Relaxed surfaces of NbRh3 (P63/mmc)

Miller indices refer to the conventional cell with roughly a = 5.5 Å, c = 13.4 Å. A slab's termination, or an adsorbate's site, needn't be the most stable one. Unless it was free, the lattice is the bulk crystal's, which may come from another functional.

A (0001) slab (6 Nb and 18 Rh atoms), relaxed in r2SCAN:
24
Lattice="5.4764 0 0 -2.7382 4.7427 0 0 0 25.9288" pbc="T T F"
Rh 0 1.557 7.436
Rh -1.39 3.964 7.436
Rh 1.39 3.964 7.436
Nb 2.738 1.581 7.592
Nb 0 0 9.527
Rh -1.334 2.392 9.646
Rh 1.334 2.392 9.646
Rh 0 4.702 9.646
Nb 2.738 1.581 11.821
Rh 0 1.568 11.862
Rh -1.38 3.959 11.862
Rh 1.38 3.959 11.862
Rh 1.358 0.784 14.067
Rh 4.118 0.784 14.067
Nb 0 3.162 14.108
Rh 2.738 3.174 14.067
Rh 2.738 0.041 16.283
Rh 1.405 2.351 16.283
Rh 4.072 2.351 16.283
Nb 0 0 16.401
Nb 0 3.162 18.337
Rh 1.348 0.778 18.493
Rh 4.128 0.778 18.493
Rh 2.738 3.186 18.493

A (10-10) slab (18 Nb and 54 Rh atoms), relaxed in r2SCAN:
72
Lattice="5.4764 0 0 0 13.3551 0 0 0 29.0463" pbc="T T F"
Rh 1.377 10.016 7.468
Rh 4.099 10.016 7.468
Rh 2.738 7.802 8.268
Rh 2.738 12.23 8.268
Nb 0 7.912 8.379
Nb 0 12.12 8.379
Rh 1.343 1.099 9.049
Rh 4.134 1.099 9.049
Rh 1.343 5.579 9.049
Rh 4.134 5.579 9.049
Rh 0 3.339 9.655
Nb 2.738 10.016 9.71
Nb 2.738 3.339 9.798
Rh 0 10.016 9.893
Rh 1.379 7.779 10.593
Rh 4.097 7.779 10.593
Rh 1.379 12.253 10.593
Rh 4.097 12.253 10.593
Nb 0 1.205 11.295
Nb 0 5.473 11.295
Rh 2.738 1.108 11.362
Rh 2.738 5.57 11.362
Rh 1.398 3.339 12.137
Rh 4.078 3.339 12.137
Rh 1.344 10.016 12.164
Rh 4.132 10.016 12.164
Rh 0 7.777 12.959
Nb 2.738 7.864 12.996
Nb 2.738 12.169 12.996
Rh 0 12.256 12.959
Rh 1.361 1.102 13.729
Rh 4.115 1.102 13.729
Rh 1.361 5.575 13.729
Rh 4.115 5.575 13.729
Nb 0 3.339 14.52
Rh 2.738 3.339 14.451
Nb 0 10.016 14.526
Rh 2.738 10.016 14.596
Rh 1.361 7.78 15.318
Rh 4.115 7.78 15.318
Rh 1.361 12.253 15.318
Rh 4.115 12.253 15.318
Nb 2.738 1.187 16.05
Nb 2.738 5.491 16.05
Rh 0 1.099 16.088
Rh 0 5.578 16.088
Rh 1.344 3.339 16.882
Rh 4.132 3.339 16.882
Rh 1.398 10.016 16.909
Rh 4.078 10.016 16.909
Rh 2.738 7.785 17.684
Rh 2.738 12.247 17.684
Nb 0 7.882 17.752
Nb 0 12.151 17.752
Rh 1.379 1.102 18.453
Rh 4.097 1.102 18.453
Rh 1.379 5.576 18.453
Rh 4.097 5.576 18.453
Rh 0 3.339 19.153
Nb 2.738 10.016 19.248
Nb 2.738 3.339 19.336
Rh 0 10.016 19.392
Rh 1.343 7.776 19.997
Rh 4.134 7.776 19.997
Rh 1.343 12.257 19.997
Rh 4.134 12.257 19.997
Nb 0 1.235 20.668
Nb 0 5.443 20.668
Rh 2.738 1.125 20.778
Rh 2.738 5.553 20.778
Rh 1.377 3.339 21.579
Rh 4.099 3.339 21.579

A (10-11) slab (18 Nb and 54 Rh atoms), relaxed in r2SCAN:
72
Lattice="5.4764 0 0 2.7382 14.1723 0 0 0 27.4431" pbc="T T F"
Rh 4.109 11.281 7.552
Rh 6.844 11.281 7.552
Rh 5.476 1.553 8.139
Rh 4.085 8.63 8.136
Rh 6.868 8.63 8.136
Rh 1.348 3.906 8.182
Rh 4.128 3.906 8.182
Rh 2.738 6.293 8.209
Nb 2.738 1.603 8.254
Nb 5.476 6.352 8.312
Rh 5.476 13.156 8.796
Nb 2.738 13.153 8.938
Nb 5.476 10.407 9.591
Rh 2.738 10.506 9.647
Nb 5.476 3.05 10.258
Nb 2.738 7.858 10.296
Rh 1.403 0.747 10.375
Rh 4.073 0.747 10.375
Rh 2.738 3.122 10.366
Rh 1.376 5.475 10.383
Rh 4.1 5.475 10.383
Rh 5.476 7.837 10.425
Rh 4.1 12.303 11.116
Rh 6.853 12.303 11.116
Rh 4.096 9.694 11.866
Rh 6.857 9.694 11.866
Rh 1.367 2.341 12.606
Rh 4.11 2.341 12.606
Rh 5.476 4.675 12.604
Rh 4.138 7.068 12.591
Rh 6.815 7.068 12.591
Rh 5.476 14.149 12.57
Nb 2.738 14.157 12.625
Nb 2.738 4.772 12.676
Rh 2.738 11.522 13.334
Nb 5.476 11.57 13.381
Nb 2.738 8.839 14.062
Rh 5.476 8.887 14.109
Nb 2.738 1.465 14.767
Rh 5.476 1.562 14.839
Rh 1.367 3.896 14.837
Rh 4.11 3.896 14.837
Nb 5.476 6.251 14.818
Rh 2.738 6.26 14.873
Rh 4.076 13.341 14.852
Rh 6.876 13.341 14.852
Rh 4.119 10.715 15.578
Rh 6.834 10.715 15.578
Rh 4.115 8.106 16.327
Rh 6.838 8.106 16.327
Rh 2.738 12.572 17.018
Rh 1.376 0.761 17.061
Rh 4.1 0.761 17.061
Rh 2.738 3.115 17.077
Rh 1.403 5.489 17.068
Rh 4.073 5.489 17.068
Nb 5.476 12.551 17.147
Nb 5.476 3.187 17.185
Rh 5.476 9.903 17.796
Nb 2.738 10.002 17.852
Nb 5.476 7.256 18.505
Rh 2.738 7.253 18.647
Nb 2.738 14.057 19.131
Nb 2.738 4.634 19.189
Rh 5.476 14.116 19.234
Rh 1.348 2.33 19.261
Rh 4.128 2.33 19.261
Rh 5.476 4.683 19.305
Rh 4.13 11.779 19.307
Rh 6.823 11.779 19.307
Rh 4.105 9.128 19.891
Rh 6.847 9.128 19.891

A (20-21) slab (30 Nb and 90 Rh atoms), relaxed in r2SCAN with the first 48 atoms held:
120
Lattice="5.4764 0 0 2.7382 27.1281 0 0 0 27.6591" pbc="T T F"
Rh 1.336 8.622 12.06
Rh 4.14 8.622 12.06
Rh 2.738 13.131 12.07
Nb 5.476 13.215 12.092
Nb 2.738 22.182 12.078
Rh 5.476 22.176 12.116
Rh 4.101 26.694 12.08
Rh 6.852 26.694 12.08
Rh 5.476 6.278 12.473
Nb 2.738 6.364 12.481
Rh 4.101 19.844 12.462
Rh 6.852 19.844 12.462
Nb 5.476 17.448 12.843
Rh 1.363 3.968 12.862
Rh 4.114 3.968 12.862
Rh 2.738 17.534 12.851
Rh 2.738 1.636 13.208
Nb 5.476 1.629 13.246
Nb 2.738 10.596 13.232
Rh 4.101 24.246 13.244
Rh 6.852 24.246 13.244
Rh 5.476 10.68 13.255
Rh 4.074 15.19 13.265
Rh 6.879 15.19 13.265
Nb 5.476 8.204 14.413
Rh 1.363 12.715 14.415
Rh 4.114 12.715 14.415
Rh 4.14 21.771 14.394
Rh 6.812 21.771 14.394
Rh 2.738 26.281 14.404
Nb 5.476 26.365 14.427
Rh 2.738 8.197 14.451
Rh 1.363 5.865 14.797
Rh 4.114 5.865 14.797
Rh 5.476 19.427 14.808
Nb 2.738 19.513 14.816
Nb 2.738 3.469 15.178
Rh 5.476 3.555 15.186
Rh 4.114 17.117 15.197
Rh 6.839 17.117 15.197
Rh 2.738 14.785 15.543
Rh 1.336 1.211 15.6
Rh 4.14 1.211 15.6
Rh 1.363 10.267 15.579
Rh 4.114 10.267 15.579
Nb 5.476 14.779 15.581
Nb 2.738 23.746 15.567
Rh 5.476 23.83 15.589
Rh 1.368 0.474 7.546
Rh 4.108 0.474 7.546
Rh 1.38 9.446 7.453
Rh 4.097 9.446 7.453
Rh 2.738 7.116 7.853
Nb 5.476 7.205 7.969
Rh 1.345 4.791 8.252
Rh 4.131 4.791 8.252
Rh 5.476 2.505 8.461
Nb 2.738 2.447 8.625
Rh 2.738 11.493 8.639
Nb 5.476 11.355 8.711
Rh 4.102 25.066 8.718
Rh 6.851 25.066 8.718
Nb 5.476 0.029 9.694
Nb 2.738 9.047 9.655
Rh 5.476 27.099 9.749
Rh 5.476 9.018 9.822
Rh 4.138 13.537 9.821
Rh 6.814 13.537 9.821
Rh 4.078 22.583 9.767
Rh 6.875 22.583 9.767
Rh 1.377 6.686 10.137
Rh 4.1 6.686 10.137
Rh 2.738 20.295 10.219
Nb 5.476 20.378 10.278
Nb 5.476 4.287 10.458
Rh 2.738 4.384 10.545
Rh 4.138 17.92 10.605
Rh 6.815 17.92 10.605
Rh 5.476 15.616 10.848
Rh 1.402 2.041 10.918
Rh 4.074 2.041 10.918
Rh 1.378 11.097 10.924
Rh 4.098 11.097 10.924
Nb 2.738 15.611 10.945
Nb 5.476 24.576 10.873
Rh 2.738 24.676 10.943
Rh 1.393 7.815 16.738
Rh 4.083 7.815 16.738
Nb 2.738 12.391 16.701
Nb 5.476 21.36 16.717
Rh 4.114 25.863 16.746
Rh 6.839 25.863 16.746
Rh 5.476 12.253 16.799
Rh 2.738 21.341 16.817
Rh 2.738 5.469 17.137
Rh 4.075 19.038 17.06
Rh 6.878 19.038 17.06
Nb 5.476 5.545 17.229
Nb 2.738 16.611 17.367
Rh 5.476 16.689 17.449
Rh 1.378 3.148 17.519
Rh 4.098 3.148 17.519
Rh 5.476 0.814 17.834
Nb 5.476 9.744 17.782
Rh 4.129 14.374 17.848
Rh 6.823 14.374 17.848
Rh 4.074 23.424 17.843
Rh 6.879 23.424 17.843
Rh 2.738 9.818 17.935
Nb 2.738 0.786 18.007
Nb 2.738 7.287 18.965
Rh 5.476 25.474 19.03
Nb 2.738 25.608 18.954
Rh 5.476 7.407 19.078
Rh 1.345 5.067 19.425
Rh 4.131 5.067 19.425
Nb 5.476 2.631 19.689
Rh 2.738 2.736 19.805
Rh 1.381 0.403 20.208
Rh 4.095 0.403 20.208
